Relaxed structures from a DFT study of an adlayer of NO on Al-terminated γ-TiAl(110)

They can include metastable forms and reference structures, such as a clean host or a free molecule. Learned potentials proposed many of the starting structures, and made any amorphous part.

A slab (Al48N15O15Ti36), relaxed in rev-vdW-DF2 with the first 48 atoms held:
114
Lattice="12.1905 0 0 -4.0635 11.2331 0 0 0 25" pbc="T T F"
Al 0 1.404 6
Al 4.064 1.404 6
Al 8.127 1.404 6
Al 0 4.212 6
Al 4.064 4.212 6
Al 8.127 4.212 6
Al 0 7.021 6
Al 4.064 7.021 6
Al 8.127 7.021 6
Al 0 9.829 6
Al 4.064 9.829 6
Al 8.127 9.829 6
Ti 2.032 0 7.404
Ti 6.095 0 7.404
Ti 10.159 0 7.404
Ti 2.032 2.808 7.404
Ti 6.095 2.808 7.404
Ti 10.159 2.808 7.404
Ti -2.032 5.617 7.404
Ti 2.032 5.617 7.404
Ti 6.095 5.617 7.404
Ti -2.032 8.425 7.404
Ti 2.032 8.425 7.404
Ti 6.095 8.425 7.404
Al 0 1.404 8.808
Al 4.064 1.404 8.808
Al 8.127 1.404 8.808
Al 0 4.212 8.808
Al 4.064 4.212 8.808
Al 8.127 4.212 8.808
Al 0 7.021 8.808
Al 4.064 7.021 8.808
Al 8.127 7.021 8.808
Al 0 9.829 8.808
Al 4.064 9.829 8.808
Al 8.127 9.829 8.808
Ti 2.032 0 10.212
Ti 6.095 0 10.212
Ti 10.159 0 10.212
Ti 2.032 2.808 10.212
Ti 6.095 2.808 10.212
Ti 10.159 2.808 10.212
Ti -2.032 5.617 10.212
Ti 2.032 5.617 10.212
Ti 6.095 5.617 10.212
Ti -2.032 8.425 10.212
Ti 2.032 8.425 10.212
Ti 6.095 8.425 10.212
Al 0.045 6.991 11.431
Al 4.067 1.443 11.478
Al 0 4.186 11.546
Al 0.044 9.83 11.455
Al 8.161 1.334 11.641
Al 8.117 4.25 11.604
Al 4.035 7.035 11.622
Al 4.036 9.805 11.634
Al 0.048 1.335 11.658
Al 8.199 9.812 11.714
Al 3.903 4.155 11.845
Al 8.469 7.005 12.08
Ti 6.253 2.703 12.898
Ti 10.279 2.854 12.9
Ti 1.804 5.635 12.89
Ti 6.06 8.507 12.921
Ti 1.968 8.439 13.012
Ti -1.642 11.184 13.104
Ti 6.068 5.59 13.235
Ti -1.345 8.289 13.237
Ti 1.663 11.178 13.161
Ti 10.229 0.057 13.282
N 4.067 8.261 13.253
N 7.309 4.202 13.483
N 0.381 7.106 13.533
N 11.557 1.463 13.577
N 2.819 4.153 13.57
N 7.116 7.077 13.581
O 7.543 9.856 13.591
Ti 1.436 2.792 13.694
Ti -1.152 5.56 13.695
N 9.666 6.871 13.709
N 5.345 1.55 14.053
N 2.549 1.416 14.201
N 10.043 4.052 14.399
N -1.594 9.74 14.459
N 1.952 9.887 14.563
O 9.036 0.008 14.72
O 4.869 5.802 14.78
Al 3.934 7.32 14.917
Al 8.262 3.701 15.003
Al 8.32 6.92 15.038
Al 3.512 4.693 15.213
Al -3.394 9.748 15.224
Al 4.01 1.823 15.351
O 2.462 6.26 15.386
Al -0.258 1.366 15.513
O 0.585 2.963 15.456
Al 0.726 6.802 15.522
Al 0.173 9.728 15.472
Al 3.498 10.404 15.616
O -0.409 5.466 15.676
Al -0.967 3.786 15.801
Al 8.784 1.471 16.021
N 7.986 5.308 16.035
O 8.383 8.3 15.993
O -3.708 11.168 16.088
O 3.888 3.338 16.154
N 4.203 8.692 16.16
O 0.338 8.247 16.314
N 4.057 0.195 16.421
O 10.522 2.14 16.369
O 7.617 0.442 16.781
O 7.474 5.42 17.172
O 4.751 8.551 17.289
O 3.881 0.173 17.65

A slab (Al48N15O15Ti36), relaxed in rev-vdW-DF2 with the first 48 atoms held:
114
Lattice="12.1905 0 0 -4.0635 11.2331 0 0 0 25" pbc="T T F"
Al 0 1.404 6
Al 4.064 1.404 6
Al 8.127 1.404 6
Al 0 4.212 6
Al 4.064 4.212 6
Al 8.127 4.212 6
Al 0 7.021 6
Al 4.064 7.021 6
Al 8.127 7.021 6
Al 0 9.829 6
Al 4.064 9.829 6
Al 8.127 9.829 6
Ti 2.032 0 7.404
Ti 6.095 0 7.404
Ti 10.159 0 7.404
Ti 2.032 2.808 7.404
Ti 6.095 2.808 7.404
Ti 10.159 2.808 7.404
Ti -2.032 5.617 7.404
Ti 2.032 5.617 7.404
Ti 6.095 5.617 7.404
Ti -2.032 8.425 7.404
Ti 2.032 8.425 7.404
Ti 6.095 8.425 7.404
Al 0 1.404 8.808
Al 4.064 1.404 8.808
Al 8.127 1.404 8.808
Al 0 4.212 8.808
Al 4.064 4.212 8.808
Al 8.127 4.212 8.808
Al 0 7.021 8.808
Al 4.064 7.021 8.808
Al 8.127 7.021 8.808
Al 0 9.829 8.808
Al 4.064 9.829 8.808
Al 8.127 9.829 8.808
Ti 2.032 0 10.212
Ti 6.095 0 10.212
Ti 10.159 0 10.212
Ti 2.032 2.808 10.212
Ti 6.095 2.808 10.212
Ti 10.159 2.808 10.212
Ti -2.032 5.617 10.212
Ti 2.032 5.617 10.212
Ti 6.095 5.617 10.212
Ti -2.032 8.425 10.212
Ti 2.032 8.425 10.212
Ti 6.095 8.425 10.212
Al 0.002 1.426 11.605
Al 4.053 1.425 11.624
Al 8.14 1.404 11.609
Al -0.008 4.232 11.599
Al 4.079 4.214 11.611
Al 8.132 4.235 11.616
Al 0.015 7.02 11.614
Al 4.067 7.043 11.609
Al 8.114 7.036 11.627
Al 4.052 9.849 11.625
Al 8.141 9.829 11.61
Al 0.002 9.851 11.606
Ti 10.181 0.008 13.025
Ti 6.075 0.054 12.994
Ti 6.113 2.825 13.031
Ti 2.017 2.853 12.993
Ti 2.064 5.624 13.047
Ti 10.133 5.653 13.012
Ti -2.021 8.44 13.021
Ti 6.074 8.472 12.994
Ti 2.073 0.024 13.122
Ti 10.179 2.823 13.117
Ti 6.132 5.63 13.14
Ti 2.077 8.449 13.126
Al -0.028 4.25 14.347
Al 0.018 1.413 14.413
Al 8.162 4.203 14.438
Al 4.092 7.013 14.41
Al 0.019 9.81 14.397
N 10.338 1.426 14.53
N 2.139 1.534 14.513
N 5.889 1.483 14.46
N 1.826 4.302 14.497
N -2.238 7.095 14.452
N 2.223 7.07 14.543
N 6.197 7.154 14.511
N -1.85 9.858 14.532
N 5.888 9.9 14.456
N 2.132 9.969 14.506
Al 4.013 1.417 14.616
N 6.286 4.244 14.552
N 10.316 4.338 14.556
Al 8.074 7.058 14.601
Al 4.009 9.859 14.609
Al 8.274 10.014 14.749
Al 8.279 1.567 14.751
Al 4.187 4.381 14.791
Al 0.155 7.178 14.762
O 6.732 1.323 15.582
O 2.64 4.128 15.631
O -1.399 6.963 15.581
O 6.732 9.738 15.577
O 1.23 1.649 15.684
O 9.387 4.446 15.707
O 5.281 7.276 15.7
O 1.204 10.097 15.686
O 9.652 1.195 15.797
O 5.585 4.007 15.803
O 1.539 6.862 15.809
O -2.546 9.623 15.789
N 3.992 0.896 16.594
N 8.056 6.516 16.57
N 3.993 9.329 16.582
O 4.527 1.385 17.504
O 8.559 7.015 17.493
O 4.528 9.815 17.494

A slab (Al48N15O15Ti36), relaxed in rev-vdW-DF2 with the first 48 atoms held:
114
Lattice="12.1905 0 0 -4.0635 11.2331 0 0 0 25" pbc="T T F"
Al 0 1.404 6
Al 4.064 1.404 6
Al 8.127 1.404 6
Al 0 4.212 6
Al 4.064 4.212 6
Al 8.127 4.212 6
Al 0 7.021 6
Al 4.064 7.021 6
Al 8.127 7.021 6
Al 0 9.829 6
Al 4.064 9.829 6
Al 8.127 9.829 6
Ti 2.032 0 7.404
Ti 6.095 0 7.404
Ti 10.159 0 7.404
Ti 2.032 2.808 7.404
Ti 6.095 2.808 7.404
Ti 10.159 2.808 7.404
Ti -2.032 5.617 7.404
Ti 2.032 5.617 7.404
Ti 6.095 5.617 7.404
Ti -2.032 8.425 7.404
Ti 2.032 8.425 7.404
Ti 6.095 8.425 7.404
Al 0 1.404 8.808
Al 4.064 1.404 8.808
Al 8.127 1.404 8.808
Al 0 4.212 8.808
Al 4.064 4.212 8.808
Al 8.127 4.212 8.808
Al 0 7.021 8.808
Al 4.064 7.021 8.808
Al 8.127 7.021 8.808
Al 0 9.829 8.808
Al 4.064 9.829 8.808
Al 8.127 9.829 8.808
Ti 2.032 0 10.212
Ti 6.095 0 10.212
Ti 10.159 0 10.212
Ti 2.032 2.808 10.212
Ti 6.095 2.808 10.212
Ti 10.159 2.808 10.212
Ti -2.032 5.617 10.212
Ti 2.032 5.617 10.212
Ti 6.095 5.617 10.212
Ti -2.032 8.425 10.212
Ti 2.032 8.425 10.212
Ti 6.095 8.425 10.212
Al 0.072 6.957 11.431
Al 3.975 1.413 11.467
Al 8.12 4.174 11.498
Al 4.005 4.33 11.473
Al 4.087 7.155 11.523
Al 0.014 9.826 11.497
Al 8.011 1.424 11.636
Al 0.094 4.047 11.642
Al 3.888 9.856 11.869
Al 8.587 9.76 12.039
Al 0.195 1.253 12.303
Al 8.642 6.737 12.39
Ti 5.822 0.065 12.884
Ti 5.799 2.803 12.879
Ti 5.876 5.612 12.88
Ti 6.252 8.458 12.904
Ti 10.065 2.532 13.037
Ti 2.109 5.837 13.048
Ti 2.378 3.011 13.142
Ti -1.449 8.286 13.217
N 0.305 7.066 13.344
O 0.867 4.306 13.448
N 3.857 4.518 13.447
Ti 2.54 0.073 13.504
N 10.755 0.846 13.51
N 4.331 1.451 13.459
N 7.14 6.908 13.554
Ti 1.581 8.521 13.724
N 2.938 10.014 13.652
N -2.665 9.735 13.849
N 1.308 1.544 13.945
Ti -0.782 5.556 13.885
N -2.347 6.741 13.937
N 6.484 4.111 14.117
O 2.881 7.168 14.309
N 9.944 3.838 14.402
N 5.573 9.079 14.517
Ti 6.039 10.892 14.851
Al 8.129 3.888 14.951
Al 4.862 4.454 15.098
Al 4.383 7.688 15.098
Al 4.411 1.467 15.42
Al 7.167 6.68 15.444
O 5.329 6.216 15.546
Al -0.286 9.558 15.535
Al 2.887 10.297 15.544
N 3.134 0.081 15.594
Al 0.415 1.256 15.598
O 1.401 9.179 15.641
O -0.575 5.639 15.726
Al -3.194 9.592 15.688
O 8.505 0.157 15.786
O 6.031 0.691 15.796
Al 7.577 1.655 15.945
Al -2.291 6.916 15.874
O 7.624 10.865 15.854
O 4.33 3.088 16.008
O 8.267 7.952 16.038
Al -1.375 4.038 16.063
N 8.034 5.221 16.188
O -1.567 8.565 16.187
O 1.808 0.068 16.267
O -0.41 2.612 16.342
N 3.774 8.839 16.502
O 9.436 5.367 16.767
O 4.058 8.82 17.716

A slab (Al48N15O15Ti36), relaxed in rev-vdW-DF2 with the first 48 atoms held:
114
Lattice="12.1905 0 0 -4.0635 11.2331 0 0 0 25" pbc="T T F"
Al 0 1.404 6
Al 4.064 1.404 6
Al 8.127 1.404 6
Al 0 4.212 6
Al 4.064 4.212 6
Al 8.127 4.212 6
Al 0 7.021 6
Al 4.064 7.021 6
Al 8.127 7.021 6
Al 0 9.829 6
Al 4.064 9.829 6
Al 8.127 9.829 6
Ti 2.032 0 7.404
Ti 6.095 0 7.404
Ti 10.159 0 7.404
Ti 2.032 2.808 7.404
Ti 6.095 2.808 7.404
Ti 10.159 2.808 7.404
Ti -2.032 5.617 7.404
Ti 2.032 5.617 7.404
Ti 6.095 5.617 7.404
Ti -2.032 8.425 7.404
Ti 2.032 8.425 7.404
Ti 6.095 8.425 7.404
Al 0 1.404 8.808
Al 4.064 1.404 8.808
Al 8.127 1.404 8.808
Al 0 4.212 8.808
Al 4.064 4.212 8.808
Al 8.127 4.212 8.808
Al 0 7.021 8.808
Al 4.064 7.021 8.808
Al 8.127 7.021 8.808
Al 0 9.829 8.808
Al 4.064 9.829 8.808
Al 8.127 9.829 8.808
Ti 2.032 0 10.212
Ti 6.095 0 10.212
Ti 10.159 0 10.212
Ti 2.032 2.808 10.212
Ti 6.095 2.808 10.212
Ti 10.159 2.808 10.212
Ti -2.032 5.617 10.212
Ti 2.032 5.617 10.212
Ti 6.095 5.617 10.212
Ti -2.032 8.425 10.212
Ti 2.032 8.425 10.212
Ti 6.095 8.425 10.212
Al 8.09 9.956 11.4
Al 8.122 4.182 11.539
Al 8.079 6.951 11.453
Al 4.054 1.339 11.635
Al 8.153 1.335 11.649
Al -0.029 4.253 11.552
Al 0.006 6.991 11.644
Al -0.054 1.47 11.674
Al 4.029 4.277 11.68
Al 4.163 9.761 11.703
Al 4.353 7 11.79
Al 0.008 9.738 11.798
Ti -2.401 8.406 12.873
Ti -2.147 11.217 12.898
Ti 9.93 2.695 12.992
Ti 2.023 2.812 12.956
Ti 2.198 8.143 12.988
Ti 6.306 0.007 13.054
Ti 9.889 5.683 13.147
N 8.435 9.838 13.247
Ti 6.472 5.572 13.327
Ti 6.767 8.594 13.254
O -0.973 9.676 13.434
N 3.35 1.393 13.494
N 8.133 7.007 13.529
N 3.316 9.706 13.525
N 8.661 1.388 13.65
O 5.239 7.105 13.734
Ti 4.866 2.883 13.928
N 10.291 4.135 14.163
N 2.361 6.692 14.201
Al 0.286 6.867 14.365
N 5.788 1.226 14.567
N -1.515 7.393 14.589
N 6.021 4.306 14.658
N 6.231 10.114 14.651
N 1.196 3.169 14.784
Al -0.326 4.105 14.947
O -2.287 11.09 15.034
Ti 2.356 4.804 15.117
Al 3.992 7.06 15.115
Al 4.368 9.787 15.108
Al 8.137 10.337 15.074
Al 4.117 0.534 15.17
Ti 10.013 0.711 15.165
Al 7.487 1.737 15.153
Al -1.388 9.364 15.269
Al 8.967 7.213 15.385
Al 1.365 1.513 15.512
O 0.49 5.521 15.562
N 3.692 3.128 15.651
O 11.878 0.848 15.762
O -3.187 8.947 15.879
O 0.009 10.183 15.894
N 8.175 0.19 15.977
O 3.148 1.835 16.145
O 8.312 2.923 16.092
O 3.862 5.608 16.099
O 4.214 8.418 16.087
Al 4.992 4.292 16.354
O 8.443 5.933 16.351
Al 7.639 4.441 16.513
O 8.43 0.188 17.398
N 9.74 0.749 17.423
O 6.229 4.314 17.501
O 10.203 0.927 18.5

A slab (Al48N15O15Ti36, net moment 0.7 μB), relaxed in rev-vdW-DF2 with the first 48 atoms held:
114
Lattice="12.1905 0 0 -4.0635 11.2331 0 0 0 25" pbc="T T F"
Al 0 1.404 6
Al 4.064 1.404 6
Al 8.127 1.404 6
Al 0 4.212 6
Al 4.064 4.212 6
Al 8.127 4.212 6
Al 0 7.021 6
Al 4.064 7.021 6
Al 8.127 7.021 6
Al 0 9.829 6
Al 4.064 9.829 6
Al 8.127 9.829 6
Ti 2.032 0 7.404
Ti 6.095 0 7.404
Ti 10.159 0 7.404
Ti 2.032 2.808 7.404
Ti 6.095 2.808 7.404
Ti 10.159 2.808 7.404
Ti -2.032 5.617 7.404
Ti 2.032 5.617 7.404
Ti 6.095 5.617 7.404
Ti -2.032 8.425 7.404
Ti 2.032 8.425 7.404
Ti 6.095 8.425 7.404
Al 0 1.404 8.808
Al 4.064 1.404 8.808
Al 8.127 1.404 8.808
Al 0 4.212 8.808
Al 4.064 4.212 8.808
Al 8.127 4.212 8.808
Al 0 7.021 8.808
Al 4.064 7.021 8.808
Al 8.127 7.021 8.808
Al 0 9.829 8.808
Al 4.064 9.829 8.808
Al 8.127 9.829 8.808
Ti 2.032 0 10.212
Ti 6.095 0 10.212
Ti 10.159 0 10.212
Ti 2.032 2.808 10.212
Ti 6.095 2.808 10.212
Ti 10.159 2.808 10.212
Ti -2.032 5.617 10.212
Ti 2.032 5.617 10.212
Ti 6.095 5.617 10.212
Ti -2.032 8.425 10.212
Ti 2.032 8.425 10.212
Ti 6.095 8.425 10.212
Al 4.089 6.976 11.44
Al 4.06 9.908 11.385
Al 8.159 1.382 11.483
Al 8.156 4.194 11.513
Al -0.015 7.028 11.452
Al 8.14 7.019 11.535
Al 0.003 1.412 11.628
Al 4.058 4.143 11.626
Al -0.039 4.281 11.707
Al 0.055 9.74 11.72
Al 8.193 9.765 11.675
Al 3.945 1.401 11.79
Ti 6.345 2.518 13.047
Ti 6.312 5.458 13.012
Ti 2.273 5.844 13.021
Ti 5.948 11.134 13.021
Ti 5.587 8.413 13.123
Ti -1.951 8.142 13.171
Ti -1.932 11.049 13.231
Ti 9.733 2.826 13.253
Ti 1.871 2.968 13.265
Ti 2.69 8.708 13.35
N 4.247 10.04 13.307
N 3.906 7.199 13.369
O 3.41 4.213 13.478
N 0.605 4.77 13.492
N 3.035 1.437 13.622
N -0.614 9.56 13.585
O 6.754 9.671 14.049
N 5.768 1.016 14.078
O 1.454 7.332 14.063
Al -0.067 6.487 14.187
N 6.314 6.887 14.243
N 10.414 1.279 14.263
N 6.147 4.022 14.304
Ti 7.379 0.231 14.513
Al 8.434 9.482 14.52
N 9.881 4.228 14.562
Al -0.397 4.064 14.928
O 0.675 2.657 14.971
N 9.048 7.797 14.976
Al 0.539 9.819 15.04
O -3.176 11.076 14.961
Al 4.414 4.069 15.114
Al 4.611 6.84 15.131
Al 4.158 1.225 15.161
Al 7.905 3.936 15.156
N 2.366 9.633 15.168
Al -0.169 1.179 15.406
O 8.09 2.222 15.498
Ti 9.857 6.065 15.529
Al 7.38 7.192 15.71
O 3.854 5.506 15.829
O -0.433 5.646 15.792
Al 9.506 1.285 16.025
O 4.114 2.679 16.049
O -0.142 10.992 16.046
N 7.961 5.486 16.214
O 4.367 11.123 16.236
N 4.997 8.179 16.308
Al 3.83 9.496 16.278
O 6.396 8.323 16.676
O 11.025 1.38 16.825
O 9.07 5.651 17.157
N 2.402 2.875 17.657
O 2.94 3.066 18.642

A slab (Al48N16O16Ti36), relaxed in rev-vdW-DF2 with the first 48 atoms held:
116
Lattice="12.1905 0 0 -4.0635 11.2331 0 0 0 25" pbc="T T F"
Al 0 1.404 6
Al 4.064 1.404 6
Al 8.127 1.404 6
Al 0 4.212 6
Al 4.064 4.212 6
Al 8.127 4.212 6
Al 0 7.021 6
Al 4.064 7.021 6
Al 8.127 7.021 6
Al 0 9.829 6
Al 4.064 9.829 6
Al 8.127 9.829 6
Ti 2.032 0 7.404
Ti 6.095 0 7.404
Ti 10.159 0 7.404
Ti 2.032 2.808 7.404
Ti 6.095 2.808 7.404
Ti 10.159 2.808 7.404
Ti -2.032 5.617 7.404
Ti 2.032 5.617 7.404
Ti 6.095 5.617 7.404
Ti -2.032 8.425 7.404
Ti 2.032 8.425 7.404
Ti 6.095 8.425 7.404
Al 0 1.404 8.808
Al 4.064 1.404 8.808
Al 8.127 1.404 8.808
Al 0 4.212 8.808
Al 4.064 4.212 8.808
Al 8.127 4.212 8.808
Al 0 7.021 8.808
Al 4.064 7.021 8.808
Al 8.127 7.021 8.808
Al 0 9.829 8.808
Al 4.064 9.829 8.808
Al 8.127 9.829 8.808
Ti 2.032 0 10.212
Ti 6.095 0 10.212
Ti 10.159 0 10.212
Ti 2.032 2.808 10.212
Ti 6.095 2.808 10.212
Ti 10.159 2.808 10.212
Ti -2.032 5.617 10.212
Ti 2.032 5.617 10.212
Ti 6.095 5.617 10.212
Ti -2.032 8.425 10.212
Ti 2.032 8.425 10.212
Ti 6.095 8.425 10.212
Al 0.004 1.429 11.606
Al 4.054 1.422 11.627
Al 8.141 1.409 11.612
Al -0.009 4.231 11.628
Al 4.078 4.217 11.612
Al 8.131 4.237 11.607
Al 0.014 7.026 11.612
Al 4.068 7.045 11.606
Al 8.118 7.039 11.628
Al 4.054 9.847 11.627
Al 8.141 9.834 11.612
Al 0.004 9.854 11.606
Ti 6.079 0.04 13.008
Ti 10.177 0.025 13.029
Ti 2.016 2.849 13.008
Ti 6.114 2.833 13.03
Ti 2.051 5.641 13.029
Ti -2.048 5.658 13.008
Ti -2.013 8.45 13.029
Ti 6.079 8.465 13.008
Ti 2.061 0.027 13.125
Ti 10.188 2.835 13.126
Ti 6.124 5.643 13.126
Ti 2.061 8.451 13.126
Al 0.029 1.425 14.397
N 5.912 1.493 14.444
Al 8.156 4.233 14.398
N 1.848 4.301 14.444
Al 4.093 7.041 14.398
N -2.215 7.111 14.444
Al 0.03 9.85 14.398
N 5.913 9.918 14.444
N 10.349 1.437 14.541
N 2.138 1.542 14.534
N 6.285 4.245 14.541
N 10.265 4.351 14.534
N 2.222 7.053 14.541
N 6.202 7.159 14.534
N -1.841 9.862 14.541
N 2.139 9.967 14.534
Al 4.03 1.408 14.602
Al -0.034 4.216 14.603
Al 8.093 7.025 14.604
Al 4.03 9.832 14.603
Al 8.292 1.601 14.783
Al 4.228 4.409 14.782
Al 0.165 7.219 14.783
Al 8.292 10.026 14.783
O 6.734 1.322 15.581
O 2.67 4.13 15.581
O -1.393 6.94 15.581
O 6.734 9.747 15.581
O 1.232 1.606 15.703
O 9.359 4.415 15.704
O 5.295 7.225 15.704
O 1.232 10.029 15.704
O 9.67 1.207 15.814
O 5.606 4.015 15.814
O 1.543 6.822 15.814
O -2.52 9.633 15.814
N 4.128 0.953 16.6
N 0.065 3.764 16.602
N 8.192 6.572 16.602
N 4.129 9.388 16.603
O 3.279 0.665 17.344
O -0.784 3.475 17.345
O 7.343 6.283 17.346
O 3.281 9.099 17.348

A slab (Al48N16O16Ti36), relaxed in rev-vdW-DF2 with the first 48 atoms held:
116
Lattice="12.1905 0 0 -4.0635 11.2331 0 0 0 25" pbc="T T F"
Al 0 1.404 6
Al 4.064 1.404 6
Al 8.127 1.404 6
Al 0 4.212 6
Al 4.064 4.212 6
Al 8.127 4.212 6
Al 0 7.021 6
Al 4.064 7.021 6
Al 8.127 7.021 6
Al 0 9.829 6
Al 4.064 9.829 6
Al 8.127 9.829 6
Ti 2.032 0 7.404
Ti 6.095 0 7.404
Ti 10.159 0 7.404
Ti 2.032 2.808 7.404
Ti 6.095 2.808 7.404
Ti 10.159 2.808 7.404
Ti -2.032 5.617 7.404
Ti 2.032 5.617 7.404
Ti 6.095 5.617 7.404
Ti -2.032 8.425 7.404
Ti 2.032 8.425 7.404
Ti 6.095 8.425 7.404
Al 0 1.404 8.808
Al 4.064 1.404 8.808
Al 8.127 1.404 8.808
Al 0 4.212 8.808
Al 4.064 4.212 8.808
Al 8.127 4.212 8.808
Al 0 7.021 8.808
Al 4.064 7.021 8.808
Al 8.127 7.021 8.808
Al 0 9.829 8.808
Al 4.064 9.829 8.808
Al 8.127 9.829 8.808
Ti 2.032 0 10.212
Ti 6.095 0 10.212
Ti 10.159 0 10.212
Ti 2.032 2.808 10.212
Ti 6.095 2.808 10.212
Ti 10.159 2.808 10.212
Ti -2.032 5.617 10.212
Ti 2.032 5.617 10.212
Ti 6.095 5.617 10.212
Ti -2.032 8.425 10.212
Ti 2.032 8.425 10.212
Ti 6.095 8.425 10.212
Al -0.014 1.403 11.611
Al 4.075 1.387 11.625
Al 8.124 1.384 11.608
Al 0.011 4.196 11.625
Al 4.061 4.192 11.608
Al 8.113 4.212 11.611
Al -0.003 7 11.608
Al 4.049 7.02 11.612
Al 8.138 7.004 11.625
Al -0.014 9.828 11.611
Al 4.075 9.812 11.625
Al 8.124 9.808 11.608
Ti 2.05 2.764 12.995
Ti 10.144 2.799 13.027
Ti -2.014 5.572 12.995
Ti 6.08 5.607 13.027
Ti 2.016 8.415 13.027
Ti 6.114 8.381 12.995
Ti -2.047 11.224 13.026
Ti 2.05 11.189 12.995
Ti 6.052 2.793 13.129
Ti 1.988 5.602 13.129
Ti -2.075 8.41 13.129
Ti 6.052 11.218 13.129
Al 8.102 1.424 14.406
Al 4.039 4.231 14.406
Al -0.025 7.04 14.406
Al 8.102 9.848 14.406
N 2.236 1.334 14.456
N 5.99 1.272 14.509
N 9.973 1.379 14.541
N 1.927 4.081 14.509
N 10.363 4.142 14.457
N 5.91 4.187 14.541
N -2.137 6.889 14.509
N 1.845 6.996 14.541
N 6.299 6.951 14.456
N 5.989 9.697 14.509
N -2.218 9.804 14.541
N 2.236 9.759 14.456
Al 4.114 1.387 14.608
Al 0.051 4.195 14.608
Al 8.178 7.002 14.608
Al 4.114 9.812 14.61
Al -0.15 1.246 14.744
Al 7.978 4.055 14.744
Al 3.914 6.862 14.744
Al -0.15 9.671 14.743
O 1.394 1.489 15.58
O 9.522 4.296 15.58
O 5.458 7.106 15.58
O 1.394 9.914 15.579
O 6.912 1.149 15.693
O 2.848 3.958 15.693
O -1.217 6.767 15.693
O 6.91 9.574 15.693
O 10.67 1.609 15.797
O 6.607 4.418 15.797
O 2.543 7.228 15.797
O -1.521 10.036 15.797
N 4.131 1.912 16.582
N 0.068 4.721 16.581
N 8.196 7.529 16.581
N 4.131 10.338 16.583
O 3.598 1.422 17.493
O -0.464 4.228 17.493
O 7.666 7.037 17.494
O 3.596 9.85 17.494

A slab (Al48N16O16Ti36), relaxed in rev-vdW-DF2 with the first 48 atoms held:
116
Lattice="12.1905 0 0 -4.0635 11.2331 0 0 0 25" pbc="T T F"
Al 0 1.404 6
Al 4.064 1.404 6
Al 8.127 1.404 6
Al 0 4.212 6
Al 4.064 4.212 6
Al 8.127 4.212 6
Al 0 7.021 6
Al 4.064 7.021 6
Al 8.127 7.021 6
Al 0 9.829 6
Al 4.064 9.829 6
Al 8.127 9.829 6
Ti 2.032 0 7.404
Ti 6.095 0 7.404
Ti 10.159 0 7.404
Ti 2.032 2.808 7.404
Ti 6.095 2.808 7.404
Ti 10.159 2.808 7.404
Ti -2.032 5.617 7.404
Ti 2.032 5.617 7.404
Ti 6.095 5.617 7.404
Ti -2.032 8.425 7.404
Ti 2.032 8.425 7.404
Ti 6.095 8.425 7.404
Al 0 1.404 8.808
Al 4.064 1.404 8.808
Al 8.127 1.404 8.808
Al 0 4.212 8.808
Al 4.064 4.212 8.808
Al 8.127 4.212 8.808
Al 0 7.021 8.808
Al 4.064 7.021 8.808
Al 8.127 7.021 8.808
Al 0 9.829 8.808
Al 4.064 9.829 8.808
Al 8.127 9.829 8.808
Ti 2.032 0 10.212
Ti 6.095 0 10.212
Ti 10.159 0 10.212
Ti 2.032 2.808 10.212
Ti 6.095 2.808 10.212
Ti 10.159 2.808 10.212
Ti -2.032 5.617 10.212
Ti 2.032 5.617 10.212
Ti 6.095 5.617 10.212
Ti -2.032 8.425 10.212
Ti 2.032 8.425 10.212
Ti 6.095 8.425 10.212
Al -0.007 1.508 11.438
Al 8.218 9.744 11.493
Al 8.147 1.309 11.626
Al 0.019 4.234 11.629
Al -0.004 7.017 11.584
Al 4.012 7.054 11.574
Al -0.037 9.853 11.572
Al 3.971 4.153 11.669
Al 8.219 4.242 11.672
Al 8.023 7.07 11.838
Al 3.923 1.42 11.878
Al 4.274 9.755 11.908
Ti 1.947 11.198 12.812
Ti 6.168 2.749 12.905
Ti 10.166 2.619 12.989
Ti -1.902 5.529 13.043
Ti 2.089 5.637 12.999
Ti 6.544 11.06 13.013
Ti 1.516 0.121 13.097
Ti 5.874 5.846 13.127
N -0.001 1.394 13.385
Ti -1.639 8.592 13.355
Ti 1.62 2.939 13.531
N 3.224 4.12 13.587
N 9.078 4.12 13.561
N 7.112 7.12 13.615
Ti 1.326 8.484 13.572
N 5.049 1.404 13.68
N 5.253 9.782 13.69
N 2.453 9.878 14.022
N 6.257 4.181 14.149
N -2.293 6.993 14.329
N 10.069 1.099 14.421
N -2.275 10.076 14.49
N 1.858 6.832 14.573
Ti 5.828 8.374 14.733
Al 4.541 4.276 14.934
O -1.315 6.048 14.921
O -0.132 8.459 15.038
Al 7.917 4.167 15.1
O 4.7 6.085 15.071
Al 8.21 6.971 15.165
Al 3.816 10.434 15.162
O 8.996 0.716 15.261
Al -0.527 1.753 15.313
O 1.04 2.953 15.357
Al 0.246 6.751 15.527
Al 3.378 7.145 15.527
Al 5.129 1.076 15.591
O 7.519 8.513 15.778
N 4.347 8.786 15.942
Al -0.935 9.853 15.886
Al -3.491 9.802 15.998
O 6.807 0.551 16.097
O 8.041 5.558 16.09
Al 7.987 1.889 16.173
N 4.618 2.872 16.218
O 0.001 11.185 16.245
N 11.858 0.172 16.329
O 10.887 3.002 16.345
Al 0.05 4.03 16.387
O 0.499 5.609 16.803
O 3.57 8.088 16.992
O -2.16 9.332 17.036
O 11.012 0.04 17.291
O 4.279 3.002 17.435
N -2.181 7.218 17.481
O -2.431 7.097 18.583
